Relaxed structures: P6/mmm NdGa2(0001) on Cmcm NaAlF4(010)

5 cells of NdGa2(0001) on 4 of NaAlF4(010), with [1-100] along [100]; the film is strained by −1.4% and −1.6% in the plane and +2.0% along its normal. The learned potential PET-MAD placed the film on the substrate, for up to three pairs of terminations. DFT then relaxed up to 6 Å on each side of the interface, with the rest of the substrate held and the rest of the film rigid, and the same atoms of each slab alone.

The interface (24 Al, 96 F, 30 Ga, 24 Na and 15 Nd atoms), relaxed in r2SCAN+rVV10:
189
Lattice="-7.2127 0 0 -3.6063 -10.4296 0 0 0 48" pbc="T T F"
F -7.214 -10.393 7.385
F -3.608 -10.393 7.385
F -7.213 -7.847 7.395
F -3.607 -7.847 7.395
Na -9.018 -6.513 7.377
Na -5.412 -6.513 7.377
F -7.214 -5.179 7.385
F -3.608 -5.179 7.385
F -7.214 -2.632 7.395
F -3.607 -2.632 7.395
Na -5.412 -1.298 7.377
Na -1.806 -1.298 7.377
Al -7.213 -9.125 8.6
Al -3.607 -9.125 8.6
Al -7.213 -3.911 8.6
Al -3.607 -3.911 8.6
F -9.017 -9.128 8.694
F -5.41 -9.128 8.694
F -5.41 -3.913 8.694
F -1.804 -3.913 8.694
F -7.215 -7.828 9.906
F -3.609 -7.828 9.906
F -7.213 -5.219 9.898
F -3.607 -5.219 9.898
F -7.215 -2.613 9.906
F -3.609 -2.613 9.906
F -7.213 -0.004 9.898
F -3.607 -0.004 9.898
F -9.016 -6.518 11.108
F -5.409 -6.518 11.108
F -5.409 -1.303 11.108
F -1.803 -1.303 11.108
Al -7.212 -6.519 11.174
Al -3.606 -6.519 11.174
Al -7.212 -1.304 11.174
Al -3.606 -1.304 11.174
F -7.213 -7.764 12.436
F -3.606 -7.764 12.436
F -7.213 -5.274 12.436
F -3.606 -5.274 12.436
F -7.213 -2.549 12.436
F -3.606 -2.549 12.436
F -7.213 -0.059 12.436
F -3.606 -0.059 12.436
Na -9.016 -9.126 12.79
Na -5.41 -9.126 12.79
Na -5.41 -3.911 12.79
Na -1.803 -3.911 12.79
Na -7.213 -6.518 14.404
Na -3.606 -6.518 14.404
Na -7.213 -1.304 14.404
Na -3.606 -1.304 14.404
F -9.016 -10.371 14.758
F -5.41 -10.371 14.758
F -9.016 -7.881 14.758
F -5.41 -7.881 14.758
F -5.41 -5.156 14.758
F -1.803 -5.156 14.758
F -5.41 -2.666 14.758
F -1.803 -2.666 14.758
Al -9.016 -9.126 16.022
Al -5.41 -9.126 16.022
Al -5.41 -3.911 16.022
Al -1.803 -3.911 16.022
F -7.213 -9.126 16.085
F -3.606 -9.126 16.085
F -7.213 -3.911 16.085
F -3.606 -3.911 16.085
F -9.016 -7.822 17.288
F -5.41 -7.822 17.288
F -5.41 -5.215 17.288
F -1.803 -5.215 17.288
F -5.41 -2.607 17.288
F -1.803 -2.607 17.288
F -5.41 0 17.288
F -1.803 0 17.288
F -7.213 -6.518 18.492
F -3.606 -6.518 18.492
F -7.213 -1.304 18.492
F -3.606 -1.304 18.492
Al -9.016 -6.518 18.555
Al -5.41 -6.518 18.555
Al -5.41 -1.304 18.555
Al -1.803 -1.304 18.555
F -9.016 -7.764 19.819
F -5.41 -7.764 19.819
F -9.016 -5.274 19.819
F -5.41 -5.274 19.819
F -5.41 -2.549 19.819
F -1.803 -2.549 19.819
F -5.41 -0.059 19.819
F -1.803 -0.059 19.819
Na -7.213 -9.126 20.172
Na -3.606 -9.126 20.172
Na -7.213 -3.911 20.172
Na -3.606 -3.911 20.172
Na -9.016 -6.518 21.787
Na -5.41 -6.518 21.787
Na -5.41 -1.304 21.787
Na -1.803 -1.304 21.787
F -7.213 -10.371 22.141
F -3.606 -10.371 22.141
F -7.213 -7.881 22.141
F -3.606 -7.881 22.141
F -7.213 -5.156 22.141
F -3.606 -5.156 22.141
F -7.213 -2.666 22.141
F -3.606 -2.666 22.141
Al -7.202 -9.124 23.402
F -5.406 -9.091 23.413
Al -3.613 -9.127 23.4
F -5.408 -3.952 23.432
Al -7.206 -3.913 23.402
Al -3.612 -3.91 23.4
F -9.016 -9.147 23.521
F -1.805 -3.881 23.503
F -7.126 -2.561 24.608
F -3.504 -0.039 24.617
F -3.706 -10.391 24.721
F -7.17 -7.846 24.715
F -3.637 -7.822 24.676
F -7.204 -5.188 24.718
F -3.606 -5.217 24.672
F -3.693 -2.643 24.719
F -9.001 -6.551 25.816
F -5.406 -1.119 25.837
F -5.411 -6.489 25.929
Al -3.587 -6.517 25.942
F -1.801 -1.484 25.867
Al -7.204 -1.333 25.949
Al -7.219 -6.518 26.017
Al -3.604 -1.275 25.954
F -7.111 -10.401 27.103
Na -9.048 -9.203 27.124
Na -5.357 -9.065 27.149
Na -1.827 -3.804 27.127
F -7.081 -2.642 27.088
F -3.571 -7.747 27.198
F -3.532 -5.284 27.193
Na -5.354 -4.005 27.179
F -7.233 -7.785 27.252
F -7.267 -5.257 27.257
F -3.712 -2.483 27.252
F -0.085 -0.13 27.253
Nd -3.602 -6.531 29.76
Nd -3.649 -2.279 29.88
Nd -7.254 -0.359 29.876
Nd -7.266 -8.556 29.957
Nd -7.269 -4.514 29.959
Ga -4.833 -8.616 31.846
Ga -8.474 -6.533 31.907
Ga -4.834 -4.447 31.852
Ga -1.244 -2.363 31.903
Ga -4.851 -0.27 31.896
Ga -9.662 -8.626 32.113
Ga -6.038 -6.533 32.097
Ga -2.45 -4.442 32.109
Ga -6.045 -2.369 32.105
Ga -2.439 -0.269 32.105
Nd -7.255 -8.614 34.176
Nd -3.643 -6.534 34.163
Nd -7.254 -4.452 34.176
Nd -3.646 -2.358 34.174
Nd -7.249 -0.279 34.173
Ga -9.656 -8.619 36.333
Ga -4.847 -8.619 36.333
Ga -8.453 -6.533 36.333
Ga -6.049 -6.533 36.333
Ga -4.847 -4.447 36.333
Ga -2.443 -4.447 36.333
Ga -6.049 -2.361 36.333
Ga -1.241 -2.361 36.333
Ga -4.847 -0.275 36.333
Ga -2.443 -0.275 36.333
Nd -7.245 -8.62 38.582
Nd -3.639 -6.534 38.582
Nd -7.245 -4.448 38.582
Nd -3.639 -2.362 38.582
Nd -7.245 -0.276 38.582
Ga -9.652 -8.63 40.603
Ga -4.847 -8.63 40.604
Ga -8.453 -6.544 40.604
Ga -6.046 -6.544 40.603
Ga -4.847 -4.458 40.604
Ga -2.44 -4.458 40.603
Ga -6.046 -2.372 40.603
Ga -1.241 -2.372 40.604
Ga -4.847 -0.286 40.604
Ga -2.44 -0.286 40.603

The strained slab of P6/mmm NdGa2(0001) alone (30 Ga and 15 Nd atoms), relaxed in r2SCAN+rVV10:
45
Lattice="-7.2127 0 0 -3.6063 -10.4296 0 0 0 24" pbc="T T F"
Nd -7.146 -8.619 6.761
Nd -3.538 -6.535 6.761
Nd -7.145 -4.449 6.763
Nd -3.537 -2.361 6.764
Nd -7.143 -0.275 6.761
Ga -9.547 -8.623 8.725
Ga -5.94 -6.538 8.723
Ga -2.335 -4.453 8.724
Ga -5.94 -2.367 8.723
Ga -2.333 -0.279 8.723
Ga -4.742 -8.622 8.948
Ga -8.348 -6.537 8.946
Ga -4.742 -4.451 8.947
Ga -1.136 -2.365 8.94
Ga -4.742 -0.278 8.941
Nd -7.141 -8.623 11.027
Nd -3.534 -6.537 11.029
Nd -7.143 -4.45 11.028
Nd -3.537 -2.364 11.03
Nd -7.142 -0.28 11.027
Ga -9.547 -8.623 13.168
Ga -4.738 -8.623 13.168
Ga -8.345 -6.537 13.168
Ga -5.94 -6.537 13.168
Ga -4.738 -4.451 13.168
Ga -2.334 -4.451 13.168
Ga -5.94 -2.365 13.168
Ga -1.132 -2.365 13.168
Ga -4.738 -0.279 13.168
Ga -2.334 -0.279 13.168
Nd -7.136 -8.624 15.417
Nd -3.53 -6.538 15.417
Nd -7.136 -4.452 15.417
Nd -3.53 -2.367 15.417
Nd -7.136 -0.281 15.417
Ga -9.543 -8.634 17.438
Ga -4.738 -8.634 17.439
Ga -8.344 -6.548 17.439
Ga -5.937 -6.548 17.438
Ga -4.738 -4.462 17.439
Ga -2.331 -4.462 17.438
Ga -5.937 -2.376 17.438
Ga -1.132 -2.376 17.439
Ga -4.738 -0.29 17.439
Ga -2.331 -0.29 17.438

The interface (24 Al, 96 F, 30 Ga, 24 Na and 15 Nd atoms), relaxed in r2SCAN+rVV10:
189
Lattice="-7.2127 0 0 -3.6063 -10.4296 0 0 0 48" pbc="T T F"
F -7.214 -10.393 7.215
F -3.608 -10.393 7.215
F -7.213 -7.847 7.225
F -3.607 -7.847 7.225
Na -9.018 -6.513 7.207
Na -5.412 -6.513 7.207
F -7.214 -5.179 7.215
F -3.608 -5.179 7.215
F -7.214 -2.632 7.225
F -3.607 -2.632 7.225
Na -5.412 -1.298 7.207
Na -1.806 -1.298 7.207
Al -7.213 -9.125 8.43
Al -3.607 -9.125 8.43
Al -7.213 -3.911 8.43
Al -3.607 -3.911 8.43
F -9.017 -9.128 8.524
F -5.41 -9.128 8.524
F -5.41 -3.913 8.524
F -1.804 -3.913 8.524
F -7.215 -7.828 9.736
F -3.609 -7.828 9.736
F -7.213 -5.219 9.728
F -3.607 -5.219 9.728
F -7.215 -2.613 9.736
F -3.609 -2.613 9.736
F -7.213 -0.004 9.728
F -3.607 -0.004 9.728
F -9.016 -6.518 10.938
F -5.409 -6.518 10.938
F -5.409 -1.303 10.938
F -1.803 -1.303 10.938
Al -7.212 -6.519 11.003
Al -3.606 -6.519 11.003
Al -7.212 -1.304 11.003
Al -3.606 -1.304 11.003
F -7.213 -7.764 12.266
F -3.606 -7.764 12.266
F -7.213 -5.274 12.266
F -3.606 -5.274 12.266
F -7.213 -2.549 12.266
F -3.606 -2.549 12.266
F -7.213 -0.059 12.266
F -3.606 -0.059 12.266
Na -9.016 -9.126 12.62
Na -5.41 -9.126 12.62
Na -5.41 -3.911 12.62
Na -1.803 -3.911 12.62
Na -7.213 -6.518 14.234
Na -3.606 -6.518 14.234
Na -7.213 -1.304 14.234
Na -3.606 -1.304 14.234
F -9.016 -10.371 14.588
F -5.41 -10.371 14.588
F -9.016 -7.881 14.588
F -5.41 -7.881 14.588
F -5.41 -5.156 14.588
F -1.803 -5.156 14.588
F -5.41 -2.666 14.588
F -1.803 -2.666 14.588
Al -9.016 -9.126 15.852
F -7.213 -9.126 15.915
Al -5.41 -9.126 15.852
F -3.606 -9.126 15.915
F -7.213 -3.911 15.915
Al -5.41 -3.911 15.852
F -3.606 -3.911 15.915
Al -1.803 -3.911 15.852
F -9.016 -7.822 17.118
F -5.41 -7.822 17.118
F -5.41 -5.215 17.118
F -1.803 -5.215 17.118
F -5.41 -2.607 17.118
F -1.803 -2.607 17.118
F -5.41 0 17.118
F -1.803 0 17.118
F -7.213 -6.518 18.322
F -3.606 -6.518 18.322
F -7.213 -1.304 18.322
F -3.606 -1.304 18.322
Al -9.016 -6.518 18.385
Al -5.41 -6.518 18.385
Al -5.41 -1.304 18.385
Al -1.803 -1.304 18.385
F -9.016 -7.764 19.649
F -5.41 -7.764 19.649
F -9.016 -5.274 19.649
F -5.41 -5.274 19.649
F -5.41 -2.549 19.649
F -1.803 -2.549 19.649
F -5.41 -0.059 19.649
F -1.803 -0.059 19.649
Na -7.213 -9.126 20.002
Na -3.606 -9.126 20.002
Na -7.213 -3.911 20.002
Na -3.606 -3.911 20.002
Na -9.016 -6.518 21.617
Na -5.41 -6.518 21.617
Na -5.41 -1.304 21.617
Na -1.803 -1.304 21.617
F -7.213 -10.371 21.971
F -3.606 -10.371 21.971
F -7.213 -7.881 21.971
F -3.606 -7.881 21.971
F -7.213 -5.156 21.971
F -3.606 -5.156 21.971
F -7.213 -2.666 21.971
F -3.606 -2.666 21.971
Al -7.21 -9.127 23.232
Al -3.608 -9.127 23.232
Al -7.194 -3.911 23.236
F -5.41 -3.909 23.189
Al -3.625 -3.911 23.235
F -9.015 -9.174 23.31
F -5.409 -9.081 23.288
F -1.803 -3.911 23.398
F -7.251 -7.818 24.496
F -3.565 -7.818 24.496
F -7.084 -5.219 24.501
F -3.734 -5.218 24.503
F -7.086 -2.605 24.507
F -3.732 -2.603 24.504
F -3.537 -0.009 24.495
F -0.067 -0.01 24.494
F -9.015 -6.337 25.608
F -1.802 -1.517 25.644
F -5.409 -6.696 25.81
Al -7.228 -6.519 25.793
Al -3.59 -6.519 25.793
Al -7.224 -1.302 25.796
Al -3.593 -1.302 25.795
F -5.409 -1.095 25.784
Na -1.803 -3.888 26.936
F -7.382 -7.789 26.997
F -3.435 -7.791 26.994
F -7.178 -5.255 27.011
F -3.639 -5.258 27.014
F -7.14 -2.558 27.02
F -3.678 -2.559 27.018
F -3.433 -0.03 26.996
F -0.172 -0.029 26.995
Na -9.014 -9.329 27.079
Na -5.409 -8.916 27.099
Na -5.409 -3.933 27.316
Ga -6.611 -10.225 29.996
Ga -4.207 -10.228 30.001
Ga -7.814 -8.137 30.01
Ga -3.002 -8.133 30.014
Ga -6.614 -6.043 30.019
Ga -4.203 -6.047 30.019
Ga -6.615 -1.887 30.007
Ga -4.202 -1.891 30.008
Ga -7.826 -3.969 30.105
Ga -2.991 -3.966 30.105
Nd -9.014 -10.226 31.92
Nd -5.409 -8.143 31.921
Nd -9.014 -6.077 31.947
Nd -5.408 -3.964 31.93
Nd -1.803 -1.853 31.942
Ga -6.611 -10.225 34.135
Ga -4.207 -10.225 34.135
Ga -7.813 -8.139 34.135
Ga -3.005 -8.139 34.135
Ga -6.611 -6.053 34.135
Ga -4.207 -6.053 34.135
Ga -7.813 -3.967 34.135
Ga -3.005 -3.967 34.135
Ga -6.611 -1.881 34.135
Ga -4.207 -1.881 34.135
Nd -9.01 -10.223 36.383
Nd -5.403 -8.138 36.383
Nd -9.01 -6.052 36.383
Nd -5.403 -3.966 36.383
Nd -1.797 -1.88 36.383
Ga -6.61 -10.227 38.735
Ga -4.205 -10.227 38.725
Ga -7.812 -8.141 38.725
Ga -3.004 -8.141 38.735
Ga -6.61 -6.055 38.735
Ga -4.205 -6.055 38.725
Ga -7.812 -3.969 38.725
Ga -3.004 -3.969 38.735
Ga -6.61 -1.883 38.735
Ga -4.205 -1.883 38.725
Nd -9.016 -10.223 40.75
Nd -5.41 -8.137 40.75
Nd -9.016 -6.051 40.75
Nd -5.41 -3.965 40.75
Nd -1.804 -1.879 40.75

The strained slab of P6/mmm NdGa2(0001) alone (30 Ga and 15 Nd atoms), relaxed in r2SCAN+rVV10:
45
Lattice="-7.2127 0 0 -3.6063 -10.4296 0 0 0 24" pbc="T T F"
Ga -6.612 -10.222 6.682
Ga -4.209 -10.223 6.683
Ga -7.815 -8.137 6.683
Ga -3.006 -8.136 6.682
Ga -6.612 -6.05 6.682
Ga -4.209 -6.051 6.683
Ga -7.815 -3.965 6.683
Ga -3.006 -3.964 6.682
Ga -6.612 -1.878 6.682
Ga -4.209 -1.879 6.683
Nd -9.017 -10.222 8.611
Nd -5.41 -8.136 8.611
Nd -9.017 -6.05 8.611
Nd -5.41 -3.964 8.611
Nd -1.804 -1.878 8.611
Ga -6.613 -10.222 10.823
Ga -4.209 -10.222 10.823
Ga -7.815 -8.136 10.823
Ga -3.007 -8.136 10.823
Ga -6.613 -6.05 10.823
Ga -4.209 -6.05 10.823
Ga -7.815 -3.964 10.823
Ga -3.007 -3.964 10.823
Ga -6.613 -1.878 10.823
Ga -4.209 -1.878 10.823
Nd -9.012 -10.221 13.071
Nd -5.405 -8.135 13.071
Nd -9.012 -6.049 13.071
Nd -5.405 -3.963 13.071
Nd -1.799 -1.877 13.071
Ga -6.612 -10.224 15.422
Ga -4.207 -10.224 15.413
Ga -7.814 -8.138 15.413
Ga -3.006 -8.138 15.422
Ga -6.612 -6.052 15.422
Ga -4.207 -6.052 15.413
Ga -7.814 -3.966 15.413
Ga -3.006 -3.966 15.422
Ga -6.612 -1.88 15.422
Ga -4.207 -1.88 15.413
Nd -9.018 -10.22 17.438
Nd -5.412 -8.134 17.438
Nd -9.018 -6.048 17.438
Nd -5.412 -3.962 17.438
Nd -1.806 -1.876 17.438
